Relaxed surfaces of HO8Sr9 (I4/mmm)

Miller indices refer to the conventional cell with roughly a = 10.9 Å, c = 5.2 Å. A slab's termination, or an adsorbate's site, needn't be the most stable one. Unless it was free, the lattice is the bulk crystal's, which may come from another functional.

A (110) slab (2 H, 16 O and 18 Sr atoms), relaxed in r2SCAN+rVV10 with the first 12 atoms held:
36
Lattice="5.1514 0 0 2.5757 7.7143 0 0 0 28.2841" pbc="T T F"
H 0 0 12.87
Sr 2.576 0 12.87
O 2.576 2.544 12.87
Sr 5.151 2.67 12.87
Sr 2.576 5.044 12.87
O 5.151 5.17 12.87
O 2.576 0 15.414
O 5.151 2.547 15.417
Sr 2.576 2.576 15.446
Sr 5.151 5.138 15.446
O 2.576 5.167 15.417
Sr 0 0 15.54
Sr 2.576 0 7.544
Sr 5.151 2.588 7.609
Sr 2.576 5.126 7.609
O 0 0 7.81
O 2.576 2.562 7.835
O 5.151 5.152 7.835
Sr 0 0 10.15
Sr 2.576 2.561 10.249
Sr 5.151 5.153 10.249
O 5.151 2.546 10.349
O 2.576 5.169 10.349
O 2.576 0 10.389
Sr 2.576 0 17.942
O 0 0 18.027
Sr 5.151 2.567 18.04
Sr 2.576 5.147 18.04
O 2.576 2.547 18.05
O 5.151 5.167 18.05
H 2.576 0 20.349
O 5.151 2.554 20.47
O 2.576 5.161 20.47
Sr 2.576 2.684 20.678
Sr 5.151 5.03 20.678
Sr 0 0 20.774

A (110) slab (2 H, 16 O and 18 Sr atoms), relaxed in r2SCAN+rVV10:
36
Lattice="5.1514 0 0 2.5757 7.7143 0 0 0 28.454" pbc="T T F"
Sr 0 0 7.328
Sr 2.576 2.552 7.652
Sr 5.151 5.163 7.652
O 2.576 0 7.902
O 5.151 2.501 7.928
O 2.576 5.213 7.928
Sr 2.576 0 10.287
O 2.576 2.548 10.35
Sr 5.151 2.659 10.314
Sr 2.576 5.055 10.314
O 5.151 5.166 10.35
H 0 0 10.451
O 2.576 0 12.92
O 5.151 2.546 12.938
Sr 2.576 2.578 12.926
Sr 5.151 5.136 12.926
O 2.576 5.168 12.938
Sr 0 0 13.036
Sr 2.576 0 15.418
O 0 0 15.534
O 2.576 2.546 15.516
Sr 5.151 2.578 15.528
Sr 2.576 5.136 15.528
O 5.151 5.168 15.516
H 2.576 0 18.003
O 5.151 2.548 18.104
Sr 2.576 2.659 18.14
Sr 5.151 5.055 18.14
O 2.576 5.166 18.104
Sr 0 0 18.167
O 2.576 2.501 20.526
O 5.151 5.213 20.526
O 0 0 20.552
Sr 5.151 2.552 20.802
Sr 2.576 5.163 20.802
Sr 2.576 0 21.126
